Relaxed structures: amorphous SiO2/HfO2 with an oxide layer of 75% In and 25% Nb

Each slab has the added oxide between SiO2 below and HfO2 above. Learned potentials melted, quenched and relaxed it. DFT then relaxed only its middle, for up to 12 steps.

A slab (Hf24In6Nb2O110Si24), relaxed in r2SCAN:
166
Lattice="10.5 0 0 0 10.5 0 0 0 29" pbc="T T F"
O 7.487 4.775 5.245
O 4.785 4.361 5.354
O 6.222 2.207 5.517
O 2.153 3.563 5.714
O 9.976 4.324 5.678
O 9.567 6.902 5.71
Si 6.265 3.812 5.803
O 1.538 8.068 5.93
O 0.274 1.742 6.004
Si 8.825 5.439 6.008
O 9.984 9.557 6.099
O 6.051 10.086 6.077
O 8.296 1.01 6.171
Si 0.625 3.317 6.248
Si 3.409 4.463 6.237
O 2.889 5.972 6.259
O 4.306 8.141 6.334
Si 10.488 8.053 6.448
Si 6.728 1.001 6.501
Si 9.77 0.587 6.592
Si 2.859 7.511 6.699
Si 5.507 8.925 7.08
O 6.395 3.799 7.424
O 8.242 5.737 7.494
O 6.797 7.999 7.518
O 0.604 3.731 7.803
O 3.838 4.085 7.771
O 6.477 1.127 8.129
O 0.049 7.833 8.1
O 9.853 0.628 8.199
Si 7.15 6.618 8.312
O 2.609 7.785 8.283
Si 5.287 4.387 8.433
O 4.895 9.647 8.399
O 5.663 5.964 8.499
Si 5.242 0.581 9.032
O 3.924 1.54 9.001
Si 1.307 8.118 9.166
Si 0.85 3.729 9.446
Si 9.925 10.238 9.547
O 8.752 9.134 9.562
O 0.943 9.64 9.604
O 2.421 3.682 9.842
O 7.518 6.92 9.814
O 5.095 3.716 9.867
Si 3.74 2.806 10.033
O 0.13 5.083 9.964
O 0.35 2.525 10.43
O 5.748 0.527 10.592
O 1.698 7.373 10.552
Si 8.275 8.049 10.666
O 9.625 0.453 10.961
O 8.312 4.734 11.161
Si 9.718 5.569 11.222
O 9.54 7.184 11.224
O 3.967 2.188 11.518
Si 10.249 1.719 11.71
O 3.737 8.754 11.686
Si 5.476 1.652 11.79
O 6.619 2.765 11.821
O 7.403 8.641 11.846
Si 2.672 7.556 11.85
O 3.506 6.145 12.066
Si 7.896 3.631 12.274
O 9.138 2.619 12.422
In 5.557 9.103 12.408
O 10.392 5.264 12.661
O 0.601 1.198 13.033
O 5.551 0.729 13.11
O 1.731 7.714 13.17
O 4.498 4.012 13.496
Si 3.751 5.434 13.498
O 7.681 4.311 13.716
Hf 0.494 6.466 14.065
O 2.266 5.217 14.185
O 8.796 0.619 14.331
O 6.062 9.078 14.448
Si 10.34 1.117 14.509
O 4.714 6.375 14.455
O 9.568 7.603 14.685
In 5.803 4.255 15.043
Hf 6.089 0.699 15.095
O 0.053 2.636 15.155
In 8.985 9.32 15.396
O 6.861 2.486 15.534
In 8.803 3.9 15.464
In 1.835 3.77 15.591
O 0.35 0.065 15.695
O 0.208 5.244 15.828
In 5.385 7.731 15.793
O 4.347 0.67 15.922
O 7.26 5.346 16.061
O 3.863 4.369 16.295
O 7.264 10.106 16.392
O 5.005 8.899 17.474
O 2.106 1.343 17.588
O 9.089 3.999 17.643
O 5.389 6.433 17.575
O 9.15 1.299 17.729
O 1.837 3.933 17.686
O 2.259 6.412 17.707
O 2.137 9.302 17.722
O 9.244 9.267 17.684
Hf 3.829 0.16 17.784
O 9.091 6.518 17.827
Hf 0.508 0.119 17.892
O 5.678 3.998 18.021
Nb 3.826 5.226 17.978
Hf 0.319 5.435 17.973
O 5.855 0.929 18.051
Hf 7.328 5.378 18.074
Nb 7.649 0.212 18.18
Hf 2.098 2.657 19.237
Hf 2.168 7.993 19.247
Hf 5.426 7.965 19.245
Hf 9.158 7.958 19.247
O 3.878 1.648 19.337
Hf 5.716 2.564 19.334
Hf 9.213 2.789 19.276
O 0.439 6.9 19.43
O 7.225 6.971 19.376
O 0.401 1.577 19.455
O 7.543 1.622 19.625
O 3.666 4.196 19.61
O 3.867 6.8 19.555
O 7.423 9.446 19.615
O 0.312 4.189 19.69
O 7.523 4.157 19.75
O 0.389 9.41 19.67
O 3.9 9.42 19.712
O 2.133 3.036 21.367
O 5.636 3.033 21.365
O 9.13 3.035 21.364
O 2.138 8.286 21.371
O 5.631 8.284 21.365
O 9.132 8.284 21.368
O 2.133 0.313 21.563
O 5.631 0.312 21.564
O 9.133 0.31 21.561
O 2.134 5.564 21.562
O 5.633 5.561 21.559
O 9.134 5.563 21.562
Hf 3.883 4.449 21.848
Hf 7.382 4.449 21.848
Hf 0.383 4.451 21.849
Hf 7.381 9.699 21.85
Hf 0.383 9.7 21.852
Hf 3.882 9.698 21.853
Hf 9.132 1.787 22.949
Hf 5.633 7.036 22.95
Hf 2.133 1.786 22.952
Hf 5.632 1.786 22.952
Hf 2.135 7.035 22.954
Hf 9.133 7.036 22.953
O 0.38 3.083 23.323
O 3.884 3.081 23.323
O 7.383 3.083 23.326
O 0.382 8.332 23.327
O 3.886 8.331 23.329
O 7.38 8.332 23.324
O 0.382 0.641 23.376
O 3.881 0.64 23.378
O 7.383 0.641 23.374
O 0.384 5.89 23.376
O 3.884 5.888 23.374
O 7.383 5.89 23.374

A slab (Hf24In6Nb2O110Si24), relaxed in r2SCAN:
166
Lattice="10.5 0 0 0 10.5 0 0 0 29" pbc="T T F"
O 8.751 1.072 5.081
O 0.899 1.515 5.198
O 9.747 3.645 5.289
O 7.981 8.925 5.359
O 6.188 0.344 5.559
O 3.649 1.097 5.613
O 9.071 6.394 5.565
Si 9.928 2.061 5.669
Si 7.746 10.481 5.798
O 7.373 4.471 5.938
Si 8.949 4.845 6.07
Si 2.13 1.106 6.197
Si 8.864 7.868 6.24
O 10.311 8.581 6.319
Si 5.07 1.144 6.411
O 5.533 2.681 6.578
O 1.906 10.106 6.773
Si 6.373 3.944 7.088
O 9.815 1.931 7.298
O 2.064 2.247 7.33
O 8.029 0.079 7.404
O 5.334 5.141 7.429
Si 0.784 9.171 7.456
O 9.45 4.824 7.627
O 8.181 7.773 7.725
O 4.922 0.519 7.911
O 1.421 7.861 8.142
Si 9.256 0.728 8.237
O 7.304 3.575 8.382
O 10.433 10.126 8.468
O 3.167 4.187 8.578
Si 4.35 5.271 8.697
Si 2.384 2.801 8.793
O 3.718 6.763 8.777
Si 8.506 4.498 8.92
Si 2.719 7.996 9.159
O 3.563 9.384 9.242
Si 4.251 0.356 9.337
Si 8.341 7.415 9.345
O 7.898 5.874 9.482
O 3.24 1.61 9.558
O 8.8 0.987 9.727
O 1.104 2.997 9.746
O 9.823 7.542 10.036
O 9.18 3.713 10.113
O 4.999 4.983 10.14
O 7.31 8.215 10.336
O 5.463 0.433 10.405
O 1.884 8.14 10.542
Si 10.477 3.181 10.877
Si 0.364 8.188 11.13
Si 9.257 0.507 11.217
O 10.2 9.679 11.421
O 10.113 1.81 11.697
Si 4.768 5.404 11.702
Si 6.165 0.291 11.847
Si 6.731 7.897 11.84
O 7.795 0.317 11.897
O 0.339 4.343 11.942
O 5.616 6.776 11.873
O 3.187 5.856 11.983
O 5.802 9.217 12.299
O 0.758 7.353 12.492
O 5.4 4.287 12.61
O 7.887 7.692 12.935
O 5.417 1.125 12.963
Si 2.208 6.687 13.027
O 1.771 2.844 13.42
Si 0.782 4.124 13.478
O 3.112 7.773 13.811
In 5.719 2.881 14.023
O 1.57 5.467 14.012
In 4.439 9.315 14.078
O 7.732 1.847 14.247
O 9.976 3.706 14.378
O 3.551 0.477 14.796
Nb 2.429 1.928 14.945
O 3.942 3.444 14.885
In 7.865 8.177 14.89
Si 8.641 3.013 14.965
O 7.487 4.194 15.04
O 0.918 0.885 15.196
O 6.195 9.476 15.216
O 8.82 9.805 15.689
Hf 7.227 0.668 15.971
O 5.735 1.915 16.299
In 3.482 4.765 16.345
O 8.821 2.215 16.38
O 8.3 6.802 16.366
In 0.235 9.96 16.404
O 2.062 2.974 16.499
O 1.629 8.307 16.533
O 5.276 6.112 16.565
Hf 7.024 5.284 16.655
O 2.895 5.999 17.949
O 7.165 3.632 18.012
O 0.076 0.878 18.143
O 7.253 0.868 18.101
O 4.089 3.739 18.053
O 10.3 8.82 18.133
Nb 1.737 7.601 18.2
O 3.678 8.526 18.25
O 7.058 8.657 18.181
O 3.639 1.007 18.287
O 0.005 3.549 18.266
O 0.129 6.363 18.311
In 1.801 2.221 18.433
Hf 5.356 2.203 18.37
Hf 8.949 2.338 18.5
O 7.12 6.157 18.514
Hf 5.389 7.547 18.558
Hf 8.815 7.477 18.607
O 1.759 8.91 19.69
Hf 3.585 10.078 19.721
Hf 0.18 4.901 19.773
Hf 3.545 4.85 19.758
Hf 0.04 10.118 19.795
Hf 7.102 10.082 19.759
O 1.939 3.685 19.928
Hf 7.083 4.677 19.902
O 5.374 8.955 20.037
O 5.447 0.953 20.116
O 5.411 3.606 20.056
O 8.8 3.662 20.066
O 5.166 6.251 20.112
O 8.793 8.915 20.082
O 1.809 0.86 20.228
O 8.87 0.986 20.162
O 8.92 6.219 20.236
O 1.889 6.21 20.253
O 0.107 5.078 21.891
O 3.599 5.07 21.889
O 7.1 5.071 21.886
O 0.099 10.327 21.886
O 3.601 10.322 21.884
O 7.105 10.321 21.884
O 3.602 2.348 22.081
O 7.104 2.348 22.08
O 0.102 2.355 22.077
O 0.104 7.603 22.08
O 3.602 7.597 22.083
O 7.104 7.597 22.081
Hf 1.85 1.237 22.366
Hf 5.351 1.235 22.368
Hf 8.854 1.235 22.37
Hf 1.852 6.485 22.375
Hf 5.352 6.484 22.372
Hf 8.854 6.486 22.37
Hf 0.103 3.821 23.472
Hf 3.601 3.819 23.472
Hf 7.103 3.819 23.47
Hf 0.103 9.073 23.47
Hf 3.603 9.071 23.468
Hf 7.104 9.07 23.469
O 5.351 5.112 23.844
O 8.85 5.113 23.842
O 1.851 10.365 23.839
O 5.352 10.363 23.841
O 8.851 10.364 23.845
O 1.85 2.671 23.896
O 5.353 2.671 23.894
O 8.854 2.672 23.898
O 1.852 5.114 23.851
O 1.852 7.925 23.899
O 5.353 7.922 23.895
O 8.854 7.922 23.897

A slab (Hf24In6Nb2O110Si24), relaxed in r2SCAN:
166
Lattice="10.5 0 0 0 10.5 0 0 0 30" pbc="T T F"
O 8.5 3.417 5.291
O 6.526 1.433 5.809
Si 7.221 2.867 6.21
O 3.839 0.305 6.379
O 5.876 3.805 6.423
Si 9.366 3.855 6.68
Si 5.399 0.698 6.775
O 9.153 5.465 6.832
O 0.466 3.497 6.9
O 6.089 9.77 7.043
O 1.533 9.385 7.23
Si 2.679 0.043 7.526
O 3.312 3.668 7.523
O 8.234 2.994 7.562
O 7.688 7.738 7.621
Si 4.943 3.433 7.734
O 1.906 1.447 7.758
Si 1.785 3.06 7.825
O 5.182 1.82 7.965
Si 8.811 6.591 7.953
O 10.291 7.312 8.146
Si 6.584 8.789 8.21
Si 1.046 8.331 8.409
O 5.242 8.067 8.833
O 5.672 4.279 8.913
O 2.461 7.602 8.852
O 3.459 9.999 8.872
O 8.081 5.749 9.151
O 1.367 3.552 9.322
O 7.314 9.8 9.259
Si 3.756 8.474 9.404
O 0.505 9.265 9.623
Si 6.908 4.89 9.83
O 7.789 3.765 10.635
O 3.078 5.226 10.658
Si 1.945 4.053 10.751
O 6.34 5.991 10.922
O 3.766 7.813 10.871
Si 7.296 9.923 10.896
Si 10.311 8.901 11.076
O 8.732 9.244 11.254
O 2.605 2.753 11.444
O 10.379 7.312 11.428
O 5.864 9.283 11.4
O 0.722 4.665 11.618
O 7.28 0.87 11.671
Si 3.323 6.48 11.672
O 4.46 0.905 12.016
O 0.652 9.861 12.085
Si 8.126 3.999 12.209
Si 0.353 6.067 12.4
Si 6.105 5.856 12.527
Si 4.766 9.868 12.499
Si 3.368 1.949 12.604
O 9.038 5.297 12.611
O 2.009 6.652 12.597
O 4.53 6.164 12.726
O 3.235 9.278 12.694
O 6.601 4.314 12.77
O 8.582 2.645 12.975
Si 7.661 1.327 13.192
Si 1.86 9.977 13.166
O 2.251 1.054 13.413
O 4.203 3.034 13.485
O 6.772 6.709 13.771
O 5.398 9.612 13.915
O 8.233 0.069 13.995
O 0.196 6.296 14.049
O 6.398 1.798 14.287
O 1.237 9.207 14.469
Si 5.345 3.058 14.648
In 8.719 6.131 14.716
O 3.377 5.482 15.005
In 1.815 7.092 15.109
O 6.18 4.342 15.198
In 9.858 9.94 15.174
In 5.286 6.705 15.444
O 10.338 1.427 15.492
In 6.334 10.266 15.521
O 9.324 4.258 15.664
O 9.41 7.992 15.822
O 3.494 8.146 15.889
O 4.367 2.867 15.982
O 6.28 8.293 16.327
O 1.609 3.326 16.436
Nb 3.198 4.332 16.459
Nb 10.218 2.888 16.553
O 7.676 6.199 16.606
O 8.15 10.166 16.626
O 4.592 0.025 16.806
Si 3.388 9.396 16.927
In 7.302 4.213 16.961
O 1.732 5.913 16.953
O 1.873 9.964 17.105
O 8.302 2.432 17.157
O 4.669 5.609 17.198
Hf 8.002 8.086 17.294
O 10.319 1.56 18.26
Hf 8.29 0.782 18.36
O 10.283 4.034 18.496
O 3.71 8.991 18.523
O 6.417 1.668 18.583
O 3.136 4.029 18.616
O 9.853 9.621 18.689
O 6.734 9.651 18.731
Hf 1.273 5.375 18.823
Hf 1.212 0.256 18.86
O 3.058 1.188 18.885
O 6.454 4.365 18.854
Hf 4.943 0.383 18.991
Hf 4.709 5.417 19.195
O 8.146 7.466 19.288
O 0.184 6.754 19.556
O 2.883 6.416 19.657
O 8.416 1.728 20.183
O 5.22 7.091 20.153
Hf 9.938 8.366 20.231
Hf 3.019 2.713 20.315
Hf 6.674 2.95 20.291
Hf 10.052 2.997 20.258
Hf 3.328 8.177 20.31
Hf 6.719 8.43 20.318
O 1.2 1.663 20.467
O 4.873 1.769 20.528
O 1.442 9.272 20.467
O 1.369 4.218 20.706
O 4.888 9.585 20.741
O 8.39 4.146 20.844
O 4.775 4.226 20.818
O 8.35 9.478 20.917
O 3.119 3.062 22.437
O 6.616 3.066 22.44
O 10.122 3.07 22.436
O 3.121 8.314 22.428
O 6.62 8.318 22.433
O 10.12 8.32 22.437
O 3.122 0.341 22.631
O 6.622 0.345 22.626
O 10.122 0.346 22.623
O 3.12 5.588 22.625
O 6.622 5.593 22.627
O 10.119 5.597 22.634
Hf 1.367 4.478 22.919
Hf 4.87 4.473 22.919
Hf 8.371 4.48 22.921
Hf 1.37 9.728 22.915
Hf 4.872 9.727 22.915
Hf 8.372 9.729 22.915
Hf 3.121 1.811 24.022
Hf 6.622 1.811 24.021
Hf 10.122 1.813 24.017
Hf 3.121 7.061 24.012
Hf 6.621 7.064 24.016
Hf 10.121 7.067 24.022
O 1.369 0.663 24.444
O 4.874 0.664 24.443
O 8.372 0.663 24.443
O 1.367 3.105 24.394
O 4.866 3.106 24.398
O 8.373 3.105 24.391
O 1.373 5.916 24.445
O 4.871 5.915 24.439
O 8.368 5.917 24.45
O 1.373 8.357 24.388
O 4.87 8.356 24.387
O 8.37 8.358 24.389

A slab (Hf24In6Nb2O110Si24), relaxed in r2SCAN:
166
Lattice="10.5 0 0 0 10.5 0 0 0 29" pbc="T T F"
O 1.021 2.878 5.192
O 8.848 3.365 5.172
O 9.662 0.844 5.322
O 8.934 8.699 5.319
O 3.728 3.622 5.357
O 1.872 5.429 5.379
O 8.555 5.945 5.401
O 5.6 1.878 5.66
Si 10.038 2.383 5.712
O 6.349 4.383 5.654
Si 2.183 3.877 5.787
Si 7.954 4.515 5.918
O 3.03 7.819 6.006
Si 5.149 3.364 6.105
Si 9.135 7.288 6.121
Si 8.817 10.15 6.054
O 4.617 9.996 6.174
O 7.244 10.468 6.171
Si 1.817 6.752 6.334
O 0.26 7.228 6.298
Si 5.798 0.552 6.55
Si 4.233 8.568 6.841
O 5.679 7.827 7.036
O 10.024 2.492 7.339
O 2.139 3.711 7.408
O 8.171 4.303 7.533
O 8.223 7.359 7.479
O 9.385 9.998 7.555
O 4.959 3.397 7.733
O 2.187 6.271 7.845
O 5.723 0.973 8.133
Si 6.803 7.678 8.205
Si 9.48 3.697 8.281
O 0.044 4.913 8.384
Si 1.66 4.864 8.44
O 3.749 8.803 8.355
O 1.15 9.013 8.352
Si 10.202 9.527 8.836
Si 5.273 2.334 8.92
O 6.645 6.425 9.221
O 6.897 8.987 9.216
Si 2.441 8.797 9.294
O 9.289 3.067 9.749
O 10.267 0.35 9.773
O 6.492 2.869 9.845
O 9.6 8.365 9.771
O 3.992 2.224 9.954
O 2.005 4.693 9.989
O 2.641 10.142 10.188
O 2.086 7.611 10.317
O 8.94 5.785 10.739
Si 7.379 6.222 10.677
In 0.16 6.948 10.77
Si 7.079 9.101 10.845
Si 9.827 0.135 11.31
Si 9.445 3.021 11.355
Si 6.526 3.493 11.354
O 6.42 5.101 11.362
O 8.31 10.04 11.413
O 7.238 7.625 11.493
O 5.661 9.65 11.456
Si 3.797 2.437 11.568
Si 1.687 4.552 11.584
Si 2.24 10.273 11.72
O 0.205 3.933 11.823
O 9.876 1.589 11.984
O 7.98 3.213 12.019
O 0.668 9.904 12.009
O 5.281 2.795 12.13
O 2.903 3.675 12.112
O 2.815 1.238 12.166
O 1.575 5.998 12.304
O 3.206 9.269 12.617
Si 4.869 9.667 12.884
O 5.153 0.57 13.537
O 4.41 5.637 13.624
In 3.034 7.231 13.553
O 5.094 8.354 13.812
O 1.045 7.395 14.404
O 8.697 8.575 14.423
O 0.437 10.381 14.799
In 6.7 8.398 15.093
In 1.63 1.484 15.156
O 5.259 3.4 15.213
Nb 10.311 8.666 15.243
Nb 4.956 5.212 15.307
In 5.245 1.264 15.452
O 1.793 3.523 15.511
In 1.001 5.576 15.481
O 3.241 0.23 15.612
O 3.128 6.383 15.643
O 6.46 6.366 15.583
O 6.774 10.329 15.809
O 9.851 6.767 16.197
O 9.718 9.211 17.072
O 1.734 8.528 17.229
O 4.269 4.966 17.322
O 1.658 1.499 17.351
O 9.36 1.542 17.419
O 4.206 1.694 17.407
O 6.826 1.699 17.384
O 9.483 4.674 17.443
O 6.966 4.767 17.449
O 7.268 8.327 17.363
O 1.712 5.14 17.485
Hf 8.143 6.421 17.474
O 4.318 8.513 17.458
Hf 7.985 10.39 17.501
Hf 2.945 10.216 17.605
Hf 2.759 3.292 17.684
Hf 2.927 6.898 17.735
Hf 8.113 3.173 17.948
Hf 0.239 8.601 18.823
Hf 0.228 1.445 18.916
Hf 5.68 8.418 18.93
Hf 5.475 1.529 18.976
Hf 5.538 4.944 18.973
Hf 0.267 5.068 18.954
O 6.626 10.249 19.018
O 1.35 3.261 19.104
O 6.666 6.643 19.089
O 9.334 6.778 19.149
O 1.409 10.241 19.088
O 1.379 6.885 19.153
O 4.107 10.35 19.343
O 6.64 3.222 19.402
O 4.047 3.31 19.364
O 4.149 6.716 19.374
O 9.336 10.243 19.364
O 9.386 3.196 19.483
O 10.486 1.512 21.035
O 10.487 5.007 21.039
O 10.487 8.513 21.037
O 5.239 1.515 21.055
O 5.237 5.014 21.054
O 5.24 8.509 21.053
O 2.711 1.511 21.242
O 7.958 1.509 21.238
O 2.713 5.008 21.244
O 7.958 5.01 21.232
O 2.714 8.513 21.244
O 7.959 8.508 21.229
Hf 3.829 3.259 21.54
Hf 9.076 3.26 21.517
Hf 3.83 6.761 21.537
Hf 9.077 6.759 21.517
Hf 3.828 10.262 21.536
Hf 9.075 10.259 21.516
Hf 1.234 1.509 22.625
Hf 6.494 1.508 22.636
Hf 1.239 5.007 22.627
Hf 6.494 5.009 22.633
Hf 1.238 8.51 22.624
Hf 6.496 8.507 22.632
O 5.2 3.263 23.013
O 7.642 3.26 23.05
O 10.444 3.259 22.992
O 5.199 6.761 23.013
O 7.643 6.759 23.048
O 10.445 6.76 22.991
O 5.198 10.262 23.008
O 7.642 10.254 23.05
O 10.443 10.265 22.99
O 2.386 3.257 23.061
O 2.385 6.76 23.054
O 2.384 10.26 23.057

A slab (Hf24In6Nb2O110Si24), relaxed in r2SCAN:
166
Lattice="10.5 0 0 0 10.5 0 0 0 29" pbc="T T F"
O 0.058 4.29 5.063
O 0.013 8.662 5.055
O 8.322 10.027 5.134
O 9.067 2.102 5.172
O 1.52 6.485 5.306
O 8.272 7.332 5.329
O 2.605 4.09 5.428
O 2.578 8.879 5.395
O 6.614 1.457 5.453
O 8.034 4.657 5.526
Si 9.26 3.594 5.732
Si 9.034 8.709 5.705
Si 8.101 0.973 5.808
Si 1.323 4.971 5.803
Si 1.286 8.006 5.784
O 4.821 10.1 5.819
O 4.25 2.17 5.912
O 4.728 7.453 5.949
Si 3.943 8.838 6.245
Si 5.319 1.043 6.308
Si 3.852 3.66 6.341
O 4.949 4.838 6.251
Si 8.076 6.075 6.332
Si 5.199 6.271 6.955
O 6.773 6.34 7.216
O 9.481 3.463 7.349
O 9.126 8.83 7.329
O 8.233 0.871 7.431
O 1.112 4.947 7.431
O 9.29 6.03 7.414
O 1.049 8.034 7.396
O 3.565 8.89 7.824
O 5.707 0.946 7.899
O 3.523 3.583 7.901
Si 10.117 4.784 8.053
Si 10.39 8.672 8.332
O 4.507 6.543 8.403
Si 7.152 0.854 8.65
O 1.491 1.993 8.678
O 0.186 10.229 8.779
Si 2.802 2.862 9.135
Si 4.045 7.967 9.087
Si 0.855 0.872 9.649
O 7.301 2.215 9.627
O 5.281 8.81 9.626
O 10.098 4.559 9.655
O 10.083 7.844 9.663
O 7.494 10.223 9.733
O 3.821 1.903 10.027
O 2.045 3.889 10.159
O 3.085 7.495 10.285
O 10.437 2.018 10.52
O 1.942 0.265 10.665
Si 0.499 3.651 10.661
In 8.589 0.932 11.11
In 6.543 3.548 11.068
O 7.403 5.369 11.148
Si 9.56 8.325 11.123
O 7.926 7.983 11.249
Si 3.126 1.136 11.337
In 6.064 9.287 11.343
O 9.832 9.86 11.453
In 3.904 6.139 11.565
O 4.726 4.2 11.873
Si 7.241 6.672 12.025
O 0.35 4.019 12.213
O 5.697 7.223 12.175
O 10.213 7.292 12.187
O 3.972 0.101 12.316
O 2.653 2.313 12.298
O 7.888 2.5 12.325
O 6.975 0.163 12.49
O 2.206 5.863 12.594
Si 1.206 4.888 13.316
Si 7.097 1.521 13.418
O 8.023 6.67 13.476
Hf 3.934 3.156 13.617
O 5.69 2.24 13.662
Si 9.637 6.969 13.662
Si 3.436 10.432 13.946
O 2.034 9.666 14.074
O 10.453 5.598 14.196
O 2.077 4.06 14.442
O 8.075 1.16 14.612
O 3.357 1.399 14.695
O 4.589 4.799 14.697
O 9.953 8.097 14.719
O 4.557 9.56 14.72
O 8.117 4.39 14.969
O 2.842 6.894 15.182
O 0.649 1.005 15.613
Hf 0.591 9.534 15.561
In 6.527 5.36 15.684
Nb 3.252 5.289 16.032
O 5.46 7.053 16.004
Hf 4.012 8.257 16.093
Hf 9.58 4.791 16.186
Hf 8.291 1.16 16.565
Hf 2.161 1.739 16.638
O 3.404 3.266 16.617
O 1.202 5.301 16.728
O 9.539 9.849 16.831
O 6.638 2.308 16.942
O 9.302 2.983 16.936
O 2.104 9.187 16.949
O 8.277 6.108 16.958
O 6.783 10.185 16.957
O 5.164 4.753 17.288
O 3.278 6.425 17.689
O 3.595 0.922 17.893
Hf 5.006 2.561 17.892
O 1.172 2.569 18.098
O 4.608 8.824 18.18
O 8.933 1.052 18.563
Hf 1.265 6.198 18.569
O 10.277 7.616 18.637
Nb 6.248 9.728 18.582
O 9.932 4.929 18.699
Hf 9.914 2.752 18.902
Hf 8.507 6.552 18.895
O 7.6 8.431 18.947
Hf 2.776 9.698 18.881
In 9.735 9.669 18.95
Hf 4.603 5.491 19.075
O 6.138 0.93 19.363
O 1.16 0.194 19.455
O 6.928 5.348 19.5
O 4.791 3.65 19.558
O 2.58 5.045 19.654
O 2.23 7.856 19.686
O 8.566 2.361 20.646
O 0.64 2.69 20.746
O 3.545 10.327 20.731
O 0.438 5.994 20.91
O 8.606 7.006 20.992
O 8.778 9.837 21.048
O 5.189 6.22 21.109
O 6.093 9.594 21.19
Hf 1.982 1.044 21.39
Hf 1.697 4.389 21.354
Hf 6.681 4.702 21.375
Hf 7.123 0.94 21.457
O 5.986 2.78 21.53
Hf 1.589 7.651 21.612
O 1.131 9.62 21.726
O 3.009 2.94 21.881
Hf 7.26 8.123 22.137
Hf 9.68 2.625 22.3
O 8.314 4.12 22.422
O 2.625 5.846 22.36
Hf 9.469 5.933 22.517
Hf 4.468 9.76 22.593
O 7.191 6.196 22.824
O 3.172 8.174 22.819
Hf 9.853 9.904 22.759
O 0.501 1.175 22.91
O 0.277 4.313 22.943
Hf 4.479 6.433 22.924
O 8.503 1.081 22.966
Hf 4.595 2.53 22.963
O 0.052 7.593 23.003
O 3.274 0.822 23.123
O 5.787 0.841 23.083
O 4.926 4.481 23.438
O 5.557 8.146 23.357
O 8.319 8.882 23.53
